Relaxed structures: P213 PtAl(110) on Pnma SrZrO3(001)

3 cells of PtAl(110) on 2 of SrZrO3(001), with [1-11] along [010]; the film is strained by −2.3% and −2.7% in the plane and +2.7% along its normal. The learned potential PET-MAD placed the film on the substrate, for up to three pairs of terminations. DFT then relaxed up to 6 Å on each side of the interface, with the rest of the substrate held and the rest of the film rigid, and the same atoms of each slab alone.

The strained slab of P213 PtAl(110) alone (48 Al and 48 Pt atoms), relaxed in r2SCAN+rVV10:
96
Lattice="0 8.203 0 -11.6516 0 0 0 0 26.88" pbc="T T F"
Al -0.062 2.708 6.718
Al -7.83 5.443 6.718
Al -3.946 8.177 6.718
Al -6.346 1.582 7.287
Pt -2.367 1.82 7.325
Al -2.462 4.317 7.287
Pt -10.135 4.554 7.325
Al -10.23 7.051 7.287
Pt -6.251 7.289 7.325
Pt -8.616 0.647 7.966
Pt -4.732 3.381 7.966
Pt -0.849 6.115 7.966
Pt -11.553 0.712 8.274
Pt -7.669 3.446 8.274
Pt -3.786 6.181 8.274
Al -9.909 2.573 8.97
Al -6.025 5.308 8.97
Al -2.141 8.042 8.97
Pt -4.559 0.715 9.101
Pt -0.675 3.45 9.101
Pt -8.443 6.184 9.101
Al -3.016 2.638 9.698
Al -10.784 5.372 9.698
Al -6.9 8.106 9.698
Al -5.944 2.65 10.103
Al -2.06 5.384 10.103
Al -9.828 8.118 10.103
Al -0.486 1.582 10.775
Pt -8.242 1.79 10.82
Al -8.254 4.316 10.775
Pt -4.358 4.524 10.82
Al -4.37 7.05 10.775
Pt -0.474 7.259 10.82
Pt -2.797 0.726 11.438
Pt -10.565 3.46 11.438
Pt -6.681 6.194 11.438
Pt -5.711 0.747 11.896
Pt -1.827 3.482 11.896
Pt -9.595 6.216 11.896
Pt -10.409 0.761 12.533
Pt -6.525 3.496 12.533
Pt -2.641 6.23 12.533
Al -4.128 2.637 12.578
Al -0.244 5.371 12.578
Al -8.012 8.105 12.578
Al -8.831 2.657 13.226
Al -4.947 5.392 13.226
Al -1.063 8.126 13.226
Al -0.087 2.643 13.653
Al -7.855 5.378 13.653
Al -3.971 8.112 13.653
Al -6.307 1.619 14.305
Pt -2.413 1.802 14.339
Al -2.423 4.353 14.305
Pt -10.181 4.536 14.339
Al -10.191 7.088 14.305
Pt -6.297 7.27 14.339
Pt -8.611 0.746 14.976
Pt -4.727 3.481 14.976
Pt -0.843 6.215 14.976
Pt -11.542 0.772 15.408
Pt -7.658 3.506 15.408
Pt -3.774 6.24 15.408
Pt -4.576 0.758 16.05
Al -9.964 2.654 16.107
Pt -0.692 3.493 16.05
Al -6.081 5.389 16.107
Pt -8.459 6.227 16.05
Al -2.197 8.123 16.107
Al -2.996 2.638 16.779
Al -10.764 5.373 16.779
Al -6.88 8.107 16.779
Al -5.928 2.636 17.148
Al -2.044 5.371 17.148
Al -9.812 8.105 17.148
Pt -8.259 1.836 17.743
Pt -4.375 4.57 17.743
Pt -0.491 7.305 17.743
Al -0.502 1.683 17.919
Al -8.27 4.417 17.919
Al -4.386 7.152 17.919
Pt -2.813 0.774 18.624
Pt -10.581 3.509 18.624
Pt -6.697 6.243 18.624
Pt -5.788 0.789 18.93
Pt -1.905 3.524 18.93
Pt -9.672 6.258 18.93
Pt -10.338 0.781 19.538
Pt -6.454 3.515 19.538
Pt -2.57 6.25 19.538
Al -4.137 2.624 19.578
Al -0.254 5.359 19.578
Al -8.021 8.093 19.578
Al -8.76 2.679 20.095
Al -4.876 5.413 20.095
Al -0.992 8.147 20.095

The interface (48 Al, 84 O, 48 Pt, 28 Sr and 28 Zr atoms), relaxed in r2SCAN+rVV10:
236
Lattice="0 8.203 0 -11.6516 0 0 0 0 48" pbc="T T F"
O -9.732 0.054 7.03
O -3.907 0.054 7.03
O -9.732 4.051 7.029
O -3.906 4.051 7.029
O -6.043 6.154 7.533
O -0.218 6.154 7.533
Sr -8.597 6.155 7.741
Sr -2.771 6.155 7.741
Sr -8.569 2.054 7.903
Sr -2.743 2.054 7.903
O -6.005 2.052 7.978
O -0.179 2.052 7.978
Zr -11.409 4.15 7.972
Zr -5.583 4.15 7.972
Zr -11.409 8.158 7.971
Zr -5.584 8.158 7.971
O -7.525 4.293 9.125
O -1.699 4.293 9.125
O -7.524 8.012 9.126
O -1.698 8.012 9.126
O -10.53 4.355 9.726
O -4.704 4.355 9.726
O -10.528 7.947 9.723
O -4.703 7.947 9.723
O -8.913 2.052 10.397
O -3.087 2.052 10.397
Zr -8.702 0.008 10.796
Zr -2.876 0.008 10.796
Zr -8.701 4.094 10.797
Zr -2.876 4.094 10.797
Sr -6.022 6.154 10.83
Sr -0.196 6.154 10.83
Sr -11.468 2.052 10.858
Sr -5.642 2.052 10.858
O -8.619 6.153 11.206
O -2.793 6.153 11.206
O -7.064 0.313 12.049
O -1.238 0.313 12.049
O -7.064 3.789 12.049
O -1.238 3.789 12.049
O -9.977 0.313 12.485
O -4.151 0.313 12.485
O -9.977 3.789 12.485
O -4.151 3.789 12.485
O -11.544 6.152 13.292
O -5.718 6.152 13.292
Zr -5.826 0 13.713
Zr 0 0 13.713
Sr -8.561 2.051 13.677
Sr -2.735 2.051 13.677
Zr -5.826 4.102 13.713
Zr 0 4.102 13.713
Sr -8.917 6.152 13.748
Sr -3.091 6.152 13.748
O -5.933 2.051 14.133
O -0.107 2.051 14.133
O -7.5 4.414 14.94
O -1.675 4.414 14.94
O -7.5 7.89 14.94
O -1.675 7.89 14.94
O -10.413 4.414 15.376
O -4.588 4.414 15.376
O -10.413 7.89 15.376
O -4.588 7.89 15.376
O -8.846 2.051 16.183
O -3.02 2.051 16.183
Zr -8.739 0 16.604
Zr -2.913 0 16.604
Sr -11.474 2.051 16.639
Sr -5.648 2.051 16.639
Zr -8.739 4.102 16.604
Zr -2.913 4.102 16.604
Sr -6.004 6.152 16.568
Sr -0.178 6.152 16.568
O -8.631 6.152 17.024
O -2.806 6.152 17.024
O -7.064 0.313 17.831
O -1.238 0.313 17.831
O -7.064 3.789 17.831
O -1.238 3.789 17.831
O -9.977 0.313 18.267
O -4.151 0.313 18.267
O -9.977 3.789 18.267
O -4.151 3.789 18.267
O -11.544 6.152 19.074
O -5.718 6.152 19.074
Zr -5.826 0 19.495
Zr 0 0 19.495
Sr -8.561 2.051 19.459
Sr -2.735 2.051 19.459
Zr -5.826 4.102 19.495
Zr 0 4.102 19.495
Sr -8.917 6.152 19.53
Sr -3.091 6.152 19.53
O -5.933 2.051 19.915
O -0.107 2.051 19.915
O -7.5 4.414 20.722
O -1.675 4.414 20.722
O -7.5 7.89 20.722
O -1.675 7.89 20.722
O -10.418 4.381 21.162
O -4.577 4.405 21.156
O -10.417 7.916 21.157
O -4.575 7.902 21.161
O -3.005 2.063 21.947
O -8.864 2.054 21.995
Zr -2.928 0.037 22.338
Sr -6.064 6.134 22.273
Sr -0.156 6.141 22.284
Zr -8.725 0.003 22.389
Sr -11.457 2.1 22.391
Zr -8.759 4.097 22.422
Zr -2.934 4.108 22.407
Sr -5.639 2.101 22.478
O -2.727 6.173 22.681
O -8.689 6.147 22.75
O -6.973 0.262 23.469
O -1.185 0.332 23.634
O -1.216 3.769 23.641
O -7.028 3.859 23.563
O -9.921 0.265 24.115
O -4.022 0.263 24.104
O -10.039 3.794 24.11
O -4.12 3.884 24.078
O -5.719 6.143 24.67
O -11.437 6.133 24.774
Sr -3.068 6.334 25.058
Zr -0.036 0.014 25.191
Zr -5.822 8.149 25.195
Sr -8.485 2.017 25.252
Zr -5.911 4.154 25.299
Zr -0.152 4.205 25.287
Sr -8.928 6.135 25.256
O -5.772 2.058 25.357
Sr -2.947 2.107 25.553
O -11.641 2.053 25.877
O -7.662 7.995 26.076
O -7.733 4.249 26.19
O -2.081 4.436 26.221
O -1.406 7.51 26.421
Al -3.376 4.836 27.579
Al -11.107 2.289 27.652
Al -7.281 7.792 27.778
Al -8.397 4.103 27.87
Pt -4.849 6.968 27.918
Al -0.924 6.916 28.055
Al -4.805 1.214 28.312
Pt -0.831 4.294 28.277
Pt -8.768 1.645 28.389
Pt -10.128 5.845 28.504
Pt -2.523 0.439 29.042
Pt -6.318 3.099 28.955
Pt -11.187 0.399 29.22
Pt -3.378 3.106 29.238
Pt -7.321 5.861 29.283
Pt -2.657 5.91 29.773
Al -5.05 5.078 29.896
Al -8.991 7.699 29.926
Pt -6.565 0.428 30.018
Al -1.139 2.298 29.966
Pt -10.422 3.214 30.027
Al -0.286 5.149 30.586
Al -4.228 7.784 30.615
Al -8.069 2.4 30.683
Al -9.071 5.106 30.989
Al -1.271 7.818 31.048
Al -5.137 2.36 31.078
Al -2.822 4.082 31.646
Al -10.604 1.33 31.714
Al -6.715 6.781 31.731
Pt -10.613 6.979 31.724
Pt -2.844 1.533 31.794
Pt -6.727 4.264 31.751
Pt -4.385 5.912 32.349
Pt -8.296 0.46 32.391
Pt -0.537 3.216 32.377
Pt -5.374 0.468 32.83
Pt -9.263 3.227 32.838
Pt -1.489 5.957 32.81
Pt -0.673 0.495 33.467
Al -6.954 2.371 33.512
Pt -4.557 3.23 33.467
Al -10.838 5.105 33.512
Pt -8.441 5.964 33.467
Al -3.07 7.839 33.512
Al -2.252 2.391 34.16
Al -6.136 5.125 34.16
Al -10.019 7.86 34.16
Al -10.995 2.377 34.587
Al -3.227 5.112 34.587
Al -7.111 7.846 34.587
Al -4.775 1.353 35.239
Al -8.659 4.087 35.239
Al -0.891 6.822 35.239
Pt -8.669 1.536 35.273
Pt -0.901 4.27 35.273
Pt -4.785 7.004 35.273
Pt -2.472 0.48 35.91
Pt -6.356 3.214 35.91
Pt -10.24 5.949 35.91
Pt -11.192 0.505 36.342
Pt -3.425 3.24 36.342
Pt -7.308 5.974 36.342
Pt -6.507 0.492 36.984
Al -1.118 2.388 37.041
Pt -10.391 3.226 36.984
Al -5.002 5.123 37.041
Pt -2.623 5.961 36.984
Al -8.886 7.857 37.041
Al -8.086 2.372 37.713
Al -0.319 5.107 37.713
Al -4.202 7.841 37.713
Al -5.154 2.37 38.082
Al -9.038 5.105 38.082
Al -1.27 7.839 38.082
Pt -2.823 1.57 38.677
Pt -6.707 4.304 38.677
Pt -10.591 7.038 38.677
Al -10.581 1.417 38.853
Al -2.813 4.151 38.853
Al -6.697 6.886 38.853
Pt -8.27 0.508 39.558
Pt -0.502 3.243 39.558
Pt -4.386 5.977 39.558
Pt -5.294 0.523 39.863
Pt -9.178 3.257 39.863
Pt -1.41 5.992 39.863
Pt -0.744 0.515 40.472
Al -6.945 2.358 40.512
Pt -4.628 3.249 40.472
Al -10.829 5.093 40.512
Pt -8.512 5.983 40.472
Al -3.061 7.827 40.512
Al -2.322 2.413 41.029
Al -6.206 5.147 41.029
Al -10.09 7.881 41.029

The interface (48 Al, 84 O, 48 Pt, 28 Sr and 28 Zr atoms), relaxed in r2SCAN+rVV10:
236
Lattice="0 8.203 0 -11.6516 0 0 0 0 48" pbc="T T F"
O -7.798 0.058 7.002
O -1.972 0.058 7.002
O -9.795 3.995 7.125
O -3.969 3.995 7.125
O -11.533 6.17 7.678
O -5.707 6.17 7.678
Sr -8.857 6.202 7.959
Sr -3.032 6.202 7.959
Zr -6.155 8.143 8.027
Zr -0.329 8.143 8.027
Sr -8.7 2.092 8.051
Sr -2.874 2.092 8.051
Zr -11.448 4.144 8.116
Zr -5.622 4.144 8.116
O -5.961 2.047 8.239
O -0.136 2.047 8.239
O -7.567 4.371 9.201
O -1.741 4.371 9.201
O -10.204 8.005 9.466
O -4.378 8.005 9.466
O -7.256 7.757 9.591
O -1.43 7.757 9.591
O -10.532 4.295 9.861
O -4.706 4.295 9.861
O -8.798 2.05 10.556
O -2.972 2.05 10.556
Zr -8.694 4.105 10.942
Zr -2.868 4.105 10.942
Sr -11.504 2.05 10.95
Sr -5.678 2.05 10.95
Sr -5.908 6.191 10.956
Sr -0.083 6.191 10.956
Zr -8.762 8.201 10.956
Zr -2.936 8.201 10.956
O -8.745 6.142 11.377
O -2.919 6.142 11.377
O -7.064 0.313 12.187
O -1.238 0.313 12.187
O -7.064 3.789 12.187
O -1.238 3.789 12.187
O -9.977 0.313 12.623
O -4.151 0.313 12.623
O -9.977 3.789 12.623
O -4.151 3.789 12.623
O -11.544 6.152 13.43
O -5.718 6.152 13.43
Sr -8.561 2.051 13.815
Sr -2.735 2.051 13.815
Zr -5.826 0 13.85
Zr 0 0 13.85
Zr -5.826 4.102 13.85
Zr 0 4.102 13.85
Sr -8.917 6.152 13.886
Sr -3.091 6.152 13.886
O -5.933 2.051 14.271
O -0.107 2.051 14.271
O -7.5 4.414 15.078
O -1.675 4.414 15.078
O -7.5 7.89 15.078
O -1.675 7.89 15.078
O -10.413 4.414 15.514
O -4.588 4.414 15.514
O -10.413 7.89 15.514
O -4.588 7.89 15.514
O -8.846 2.051 16.321
O -3.02 2.051 16.321
Zr -8.739 0 16.741
Zr -2.913 0 16.741
Zr -8.739 4.102 16.741
Zr -2.913 4.102 16.741
Sr -6.004 6.152 16.706
Sr -0.178 6.152 16.706
Sr -11.474 2.051 16.777
Sr -5.648 2.051 16.777
O -8.631 6.152 17.162
O -2.806 6.152 17.162
O -7.064 0.313 17.969
O -1.238 0.313 17.969
O -7.064 3.789 17.969
O -1.238 3.789 17.969
O -9.977 0.313 18.405
O -4.151 0.313 18.405
O -9.977 3.789 18.405
O -4.151 3.789 18.405
O -11.544 6.152 19.212
O -5.718 6.152 19.212
Zr -5.826 0 19.632
Zr 0 0 19.632
Sr -8.561 2.051 19.597
Sr -2.735 2.051 19.597
Zr -5.826 4.102 19.632
Zr 0 4.102 19.632
Sr -8.917 6.152 19.668
Sr -3.091 6.152 19.668
O -5.933 2.051 20.053
O -0.107 2.051 20.053
O -7.5 4.414 20.86
O -1.675 4.414 20.86
O -7.5 7.89 20.86
O -1.675 7.89 20.86
O -10.377 7.84 21.211
O -4.581 7.891 21.249
O -10.436 4.358 21.32
O -4.595 4.367 21.322
O -8.712 2.043 22.139
O -2.915 2.057 22.138
Zr -8.766 4.094 22.507
Zr -2.91 4.096 22.515
Sr -6.006 6.149 22.471
Sr -0.156 6.163 22.512
Zr -8.789 8.188 22.5
Zr -2.934 8.189 22.516
Sr -5.748 1.962 22.566
Sr -11.598 2.062 22.639
O -8.68 6.138 22.84
O -2.857 6.148 22.854
O -6.972 3.895 23.637
O -1.201 3.96 23.778
O -10.237 0.36 23.898
O -7.308 0.099 24.04
O -1.434 0.202 23.955
O -4.363 0.339 23.972
O -9.887 3.894 24.265
O -4.048 3.865 24.307
O -5.728 6.12 24.963
O -11.534 6.19 24.988
Zr -5.881 4.018 25.298
Sr -2.935 6.016 25.315
Sr -8.773 6.17 25.299
Sr -8.613 1.938 25.387
Sr -2.807 1.974 25.403
Zr -11.568 0.003 25.466
O -5.915 2.016 25.505
O -0.07 2.098 25.539
Zr -11.631 4.144 25.474
Zr -5.717 8.15 25.474
O -7.637 4.254 26.425
O -3.928 7.866 26.549
O -9.801 8.133 26.469
O -1.675 4.399 26.646
Pt -5.96 5.632 27.701
Pt -1.871 8.07 27.704
Pt -10.149 2.781 27.854
Al -8.249 4.468 28.102
Al -9.377 7.725 28.149
Al -4.401 7.42 28.244
Pt -6.884 8.182 28.241
Pt -10.545 5.44 28.302
Al -0.601 1.702 28.441
Al -1.422 4.737 28.394
Pt -2.999 2.572 28.45
Al -5.394 1.913 28.791
Al -4.32 4.556 29.174
Al -8.166 1.832 29.264
Al -0.251 7.258 29.282
Pt -6.683 3.736 29.942
Pt -2.727 6.397 29.854
Pt -10.448 0.982 30.021
Al -6.678 6.323 29.988
Al -2.774 0.778 30.1
Al -10.52 3.599 30.11
Pt -1.179 2.731 30.735
Pt -5.067 8.178 30.696
Pt -8.927 5.448 30.759
Pt -4.158 2.708 31.142
Pt -0.253 5.43 31.076
Pt -7.997 8.159 31.087
Pt -4.91 5.426 31.655
Pt -1.022 8.137 31.703
Al -6.413 1.844 31.767
Pt -8.803 2.672 31.753
Al -2.526 4.596 31.765
Al -10.266 7.31 31.784
Al -7.216 4.594 32.423
Al -3.344 7.302 32.412
Al -11.12 1.838 32.452
Al -6.269 7.299 32.843
Al -2.389 1.834 32.85
Al -10.154 4.583 32.856
Al -8.595 0.826 33.502
Pt -4.701 1.009 33.536
Al -4.711 3.56 33.502
Pt -0.817 3.743 33.536
Al -0.827 6.295 33.502
Pt -8.585 6.477 33.536
Pt -7.019 2.691 34.189
Pt -3.135 5.425 34.189
Pt -10.903 8.16 34.189
Pt -9.945 2.7 34.629
Pt -6.061 5.434 34.629
Pt -2.177 8.168 34.629
Al -0.59 1.844 35.312
Pt -2.987 2.703 35.267
Al -8.358 4.578 35.312
Pt -10.755 5.437 35.267
Al -4.474 7.312 35.312
Pt -6.871 8.171 35.267
Al -5.305 1.861 35.968
Al -1.421 4.595 35.968
Al -9.189 7.329 35.968
Al -8.213 1.87 36.365
Al -4.33 4.604 36.365
Al -0.446 7.338 36.365
Al -2.772 0.817 37.045
Al -10.54 3.551 37.045
Al -6.656 6.286 37.045
Pt -10.54 1.016 37.089
Pt -6.656 3.751 37.089
Pt -2.772 6.485 37.089
Pt -1.195 2.674 37.703
Pt -8.963 5.408 37.703
Pt -5.079 8.143 37.703
Pt -7.967 0.005 38.087
Pt -4.083 2.739 38.087
Pt -0.199 5.473 38.087
Al -6.374 1.864 38.8
Pt -8.845 2.705 38.834
Al -2.49 4.598 38.8
Pt -4.962 5.44 38.834
Al -10.258 7.333 38.8
Pt -1.078 8.174 38.834
Al -11.152 1.937 39.597
Al -7.268 4.671 39.597
Al -3.385 7.405 39.597
Al -2.39 1.802 39.992
Al -10.158 4.537 39.992
Al -6.274 7.271 39.992
Pt -4.745 1.047 40.538
Pt -0.861 3.782 40.538
Pt -8.629 6.516 40.538
Al -8.505 0.848 40.573
Al -4.621 3.583 40.573
Al -0.738 6.317 40.573
Pt -6.92 2.719 41.044
Pt -3.037 5.454 41.044
Pt -10.804 8.188 41.044

The strained slab of P213 PtAl(110) alone (48 Al and 48 Pt atoms), relaxed in r2SCAN+rVV10:
96
Lattice="0 8.203 0 -11.6516 0 0 0 0 26.88" pbc="T T F"
Pt -9.922 2.718 6.802
Pt -6.038 5.452 6.802
Pt -2.155 8.187 6.802
Al -0.588 1.875 7.262
Pt -2.994 2.612 7.318
Al -8.356 4.609 7.262
Pt -10.762 5.347 7.318
Al -4.472 7.343 7.262
Pt -6.878 8.081 7.318
Al -5.367 1.83 7.791
Al -1.483 4.564 7.791
Al -9.251 7.299 7.791
Al -8.188 1.758 8.237
Al -4.304 4.492 8.237
Al -0.42 7.227 8.237
Al -2.779 0.808 9.044
Pt -10.573 0.918 8.959
Al -10.546 3.542 9.044
Pt -6.689 3.652 8.959
Al -6.662 6.276 9.044
Pt -2.805 6.386 8.959
Pt -1.178 2.675 9.772
Pt -8.945 5.41 9.772
Pt -5.061 8.144 9.772
Pt -4.175 2.669 10.137
Pt -0.291 5.403 10.137
Pt -8.058 8.137 10.137
Pt -8.835 2.649 10.72
Pt -4.951 5.383 10.72
Pt -1.067 8.118 10.72
Al -6.438 1.808 10.808
Al -2.554 4.542 10.808
Al -10.322 7.277 10.808
Al -11.131 1.804 11.457
Al -7.247 4.538 11.457
Al -3.363 7.273 11.457
Al -2.423 1.798 11.883
Al -10.191 4.533 11.883
Al -6.307 7.267 11.883
Al -8.622 0.786 12.538
Al -4.738 3.52 12.538
Al -0.854 6.255 12.538
Pt -4.728 0.969 12.573
Pt -0.844 3.703 12.573
Pt -8.612 6.437 12.573
Pt -7.046 2.651 13.225
Pt -3.163 5.385 13.225
Pt -10.93 8.12 13.225
Pt -9.972 2.66 13.665
Pt -6.088 5.394 13.665
Pt -2.205 8.129 13.665
Al -0.618 1.804 14.348
Pt -3.015 2.663 14.303
Al -8.385 4.538 14.348
Pt -10.782 5.397 14.303
Al -4.502 7.272 14.348
Pt -6.898 8.131 14.303
Al -5.332 1.821 15.005
Al -1.448 4.555 15.005
Al -9.216 7.289 15.005
Al -8.241 1.83 15.401
Al -4.357 4.564 15.401
Al -0.473 7.298 15.401
Al -2.8 0.777 16.081
Pt -10.567 0.977 16.126
Al -10.567 3.511 16.081
Pt -6.683 3.711 16.126
Al -6.684 6.246 16.081
Pt -2.8 6.445 16.126
Pt -1.223 2.634 16.739
Pt -8.991 5.368 16.739
Pt -5.107 8.103 16.739
Pt -4.111 2.699 17.123
Pt -0.227 5.434 17.123
Pt -7.994 8.168 17.123
Al -6.401 1.824 17.836
Al -2.518 4.558 17.836
Al -10.285 7.293 17.836
Pt -8.873 2.666 17.871
Pt -4.989 5.4 17.871
Pt -1.105 8.134 17.871
Al -11.18 1.897 18.633
Al -7.296 4.631 18.633
Al -3.412 7.365 18.633
Al -2.417 1.762 19.028
Al -10.185 4.497 19.028
Al -6.301 7.231 19.028
Al -8.533 0.808 19.61
Pt -4.772 1.007 19.575
Al -4.649 3.542 19.61
Pt -0.888 3.742 19.575
Al -0.765 6.277 19.61
Pt -8.656 6.476 19.575
Pt -6.948 2.679 20.08
Pt -3.064 5.414 20.08
Pt -10.832 8.148 20.08
